Relaxed point defects in CuLiSnBeS4 (I-4)

Each is one defect in a periodic cell, named by the atoms that it adds and removes. Nearby atoms may have rearranged, and its site needn't be the most stable one. Unless it was free, the lattice is the bulk crystal's, which may come from another functional.

One S vacancy (Be6Cu6Li6S23Sn6, charge +2), loosely relaxed in r2SCAN:
47
Lattice="2.7164 -8.1492 -5.1257 2.7164 8.1492 -5.1257 8.1492 -2.7164 5.1257" pbc="T T T"
Li 5.359 -2.706 -7.887
Li 5.358 2.827 -7.611
Be 8.4 -0.384 -7.315
S 3.917 1.277 -6.557
S 3.896 -4.045 -6.474
S 6.836 -1.373 -6.514
Sn 5.976 -4.791 -5.607
Cu 8.039 -2.86 -5.154
Cu 2.701 -2.646 -5.09
Sn 5.378 0.013 -5.096
Sn 10.876 -0.002 -5.069
Sn 5.394 5.414 -5.1
S 12.096 -3.894 -3.769
S 9.521 -1.581 -3.813
S 6.783 1.485 -3.801
S 4.112 -1.492 -3.702
S 4.143 3.836 -3.743
S 6.738 -3.912 -3.542
Be 10.802 -2.723 -2.576
Li 8.162 -0.039 -2.562
Be 5.515 2.639 -2.635
Be 10.853 2.719 -2.566
Li 8.17 -5.52 -2.482
Be 5.388 -2.636 -2.489
Li 2.693 0.046 -2.504
S 9.693 -9.37 -1.384
S 9.65 -3.994 -1.359
S 1.188 -1.424 -1.37
S 4.322 1.419 -1.365
S 9.68 1.413 -1.39
S 6.622 3.99 -1.422
S 6.573 -6.926 -1.341
S 4.234 -3.986 -1.349
S 6.614 -1.386 -1.32
Cu 10.471 5.167 -0.335
Cu 5.441 -5.408 -0.002
Sn 8.149 -2.7 0.031
Cu 5.486 0.041 0.046
Cu 10.88 -0.024 -0.041
Sn 8.145 2.686 -0.025
S 3.956 -1.131 1.347
S 9.445 -6.598 1.37
S 6.852 -4.243 1.374
S 9.481 -1.18 1.377
S 6.896 1.2 1.413
Li 5.448 -2.675 2.523
Be 8.222 0.01 2.535

One S vacancy (Be6Cu6Li6S23Sn6), loosely relaxed in r2SCAN:
47
Lattice="2.7164 -8.1492 -5.1257 2.7164 8.1492 -5.1257 8.1492 -2.7164 5.1257" pbc="T T T"
Li 5.427 -2.783 -7.656
Be 8.42 -0.297 -7.377
S 3.963 1.309 -6.551
S 3.956 -4.161 -6.488
S 6.916 -1.292 -6.5
Cu 2.761 -2.726 -5.175
Cu 2.738 2.71 -5.156
Cu 8.119 -2.73 -5.108
Sn 5.424 0.037 -5.079
Cu 8.113 2.732 -5.105
Sn 5.417 5.411 -5.124
Sn 5.129 -5.687 -4.829
S 6.667 -3.913 -3.803
S 4.132 -1.508 -3.756
S 9.586 -1.536 -3.77
S 4.136 3.899 -3.76
S 12.178 -3.925 -3.735
S 6.713 1.556 -3.716
Li 2.789 -5.428 -2.621
Li 8.117 -5.378 -2.627
Be 5.484 -2.709 -2.605
Be 10.877 -2.715 -2.57
Li 8.153 0.003 -2.564
Li 2.771 0.078 -2.549
Be 5.383 2.719 -2.489
S 9.672 -9.382 -1.402
S 4.252 -3.986 -1.39
S 9.69 -3.993 -1.39
S 1.22 -1.39 -1.393
S 6.607 -1.395 -1.368
S 9.696 1.449 -1.392
S 6.64 4.04 -1.382
S 6.622 -6.874 -1.343
S 4.166 1.516 -1.303
Cu 10.534 5.215 -0.289
Sn 8.165 -2.684 -0.031
Cu 5.432 0.092 -0.048
Sn 8.145 2.718 -0.011
Sn 8.192 -8.125 0.055
S 6.886 -4.24 1.337
S 3.998 -1.144 1.331
S 9.499 -6.593 1.379
S 9.455 -1.169 1.354
S 6.861 1.208 1.366
Be 8.171 -5.409 2.549
Li 5.451 -2.708 2.516
Be 8.21 0.079 2.56

One S vacancy (Be6Cu6Li6S23Sn6, charge -2), loosely relaxed in r2SCAN:
47
Lattice="2.7164 -8.1492 -5.1257 2.7164 8.1492 -5.1257 8.1492 -2.7164 5.1257" pbc="T T T"
Li 5.443 -2.817 -7.708
Be 8.198 -0.283 -7.454
S 3.899 -4.078 -6.59
S 4.035 1.264 -6.531
S 6.92 -1.452 -6.447
Cu 2.798 2.678 -5.158
Sn 5.487 -0.025 -5.08
Cu 8.155 2.673 -5.09
Cu 8.249 -2.748 -5.023
Sn 5.075 -5.668 -4.946
S 6.636 -3.876 -3.856
S 9.698 -1.506 -3.75
S 4.204 3.887 -3.774
S 12.204 -3.93 -3.725
S 4.133 -1.494 -3.75
S 6.788 1.505 -3.699
Li 7.837 -5.483 -2.57
Be 5.494 -2.678 -2.61
Be 10.876 -2.724 -2.571
Li 8.263 -0.048 -2.562
Li 2.777 0.097 -2.563
Li 3.109 -5.559 -2.489
Be 5.462 2.698 -2.504
S 5.662 -6.547 -1.984
S 9.691 -9.367 -1.402
S 9.668 -4.058 -1.396
S 6.646 -1.376 -1.358
S 4.218 1.516 -1.356
S 6.696 4.025 -1.377
S 4.304 -3.85 -1.288
S 1.214 -1.313 -1.343
S 9.744 1.458 -1.35
Cu 10.524 5.283 -0.259
Sn 8.105 -7.795 -0.074
Cu 10.846 -5.505 0.027
Sn 2.707 -2.669 -0.001
Sn 8.186 -2.716 -0.043
Cu 5.407 0.071 -0.03
Sn 8.158 2.699 0.025
S 6.956 -4.327 1.319
S 9.462 -1.162 1.322
S 3.987 -1.154 1.392
S 6.812 1.214 1.377
S 9.675 -6.682 1.618
Li 5.539 -2.71 2.534
Be 8.316 -5.441 2.576
Be 8.165 0.047 2.567

One S vacancy (Be6Cu6Li6S23Sn6, charge -1, atomic moments summing to 0.7 μB), loosely relaxed in r2SCAN:
47
Lattice="2.7164 -8.1492 -5.1257 2.7164 8.1492 -5.1257 8.1492 -2.7164 5.1257" pbc="T T T"
Li 5.436 -2.799 -7.662
Be 8.345 -0.259 -7.448
S 3.946 -4.158 -6.512
S 6.915 -1.314 -6.507
S 3.976 1.288 -6.55
Cu 2.764 2.714 -5.169
Cu 2.759 -2.747 -5.142
Cu 8.155 -2.724 -5.104
Sn 5.447 0.027 -5.083
Cu 8.094 2.721 -5.109
Sn 5.097 -5.694 -4.843
S 6.65 -3.907 -3.849
S 4.147 -1.498 -3.756
S 4.16 3.898 -3.767
S 12.171 -3.934 -3.71
S 9.58 -1.553 -3.736
S 6.731 1.546 -3.701
Li 8.084 -5.38 -2.664
Li 2.815 -5.454 -2.616
Be 5.488 -2.722 -2.616
Be 10.845 -2.724 -2.565
Li 8.186 -0.018 -2.553
Li 2.773 0.078 -2.553
Be 5.394 2.713 -2.489
S 6.413 -6.754 -1.556
S 9.713 -9.418 -1.435
S 4.268 -3.988 -1.392
S 9.683 -4.032 -1.377
S 6.61 -1.409 -1.368
S 9.717 1.471 -1.386
S 6.653 4.03 -1.38
S 1.216 -1.326 -1.345
S 4.173 1.512 -1.306
Cu 10.522 5.241 -0.241
Sn 8.156 -8.002 0.007
Sn 2.703 -2.731 -0.032
Sn 8.167 -2.706 -0.037
Cu 5.431 0.077 -0.042
Sn 8.153 2.714 0
S 6.895 -4.262 1.333
S 3.996 -1.166 1.33
S 9.478 -1.175 1.318
S 6.868 1.194 1.362
S 9.593 -6.538 1.517
Li 5.474 -2.706 2.523
Be 8.224 -5.373 2.572
Be 8.215 0.034 2.559

One S vacancy (Be6Cu6Li6S23Sn6, charge +1, atomic moments summing to 0.7 μB), loosely relaxed in r2SCAN:
47
Lattice="2.7164 -8.1492 -5.1257 2.7164 8.1492 -5.1257 8.1492 -2.7164 5.1257" pbc="T T T"
Li 5.306 -2.746 -7.829
Be 8.415 -0.373 -7.321
S 3.792 -4.102 -6.451
S 6.852 -1.346 -6.515
S 3.937 1.287 -6.546
Sn 6.094 -4.632 -5.791
Cu 8.072 -2.816 -5.093
Cu 2.698 -2.657 -5.075
Sn 5.396 0.007 -5.09
Sn 10.882 -0.01 -5.057
Cu 2.732 2.69 -5.146
Sn 5.389 5.404 -5.117
S 12.105 -3.9 -3.756
S 9.538 -1.563 -3.77
S 6.801 1.491 -3.806
S 4.128 -1.506 -3.712
S 4.159 3.841 -3.746
S 6.701 -3.964 -3.527
Be 10.82 -2.721 -2.555
Be 5.51 2.588 -2.607
Be 10.846 2.727 -2.557
Li 8.167 -5.483 -2.499
Li 2.68 -5.322 -2.503
Be 5.434 -2.66 -2.517
Li 8.158 -0.028 -2.541
Li 2.701 0.051 -2.528
S 9.645 -9.396 -1.398
S 4.253 -3.977 -1.354
S 1.184 -1.412 -1.376
S 4.303 1.371 -1.393
S 9.681 1.423 -1.369
S 6.635 3.978 -1.409
S 6.603 -6.925 -1.341
S 9.666 -3.988 -1.345
S 6.609 -1.38 -1.322
Cu 10.455 5.163 -0.338
Cu 5.451 -5.411 -0.015
Sn 8.145 -2.689 0.01
Cu 5.46 0.04 0.034
Sn 8.125 2.683 -0.003
S 3.949 -1.143 1.34
S 9.437 -6.599 1.389
S 6.858 -4.241 1.363
S 9.453 -1.175 1.38
S 6.852 1.196 1.4
Li 5.422 -2.7 2.507
Be 8.184 0.028 2.55
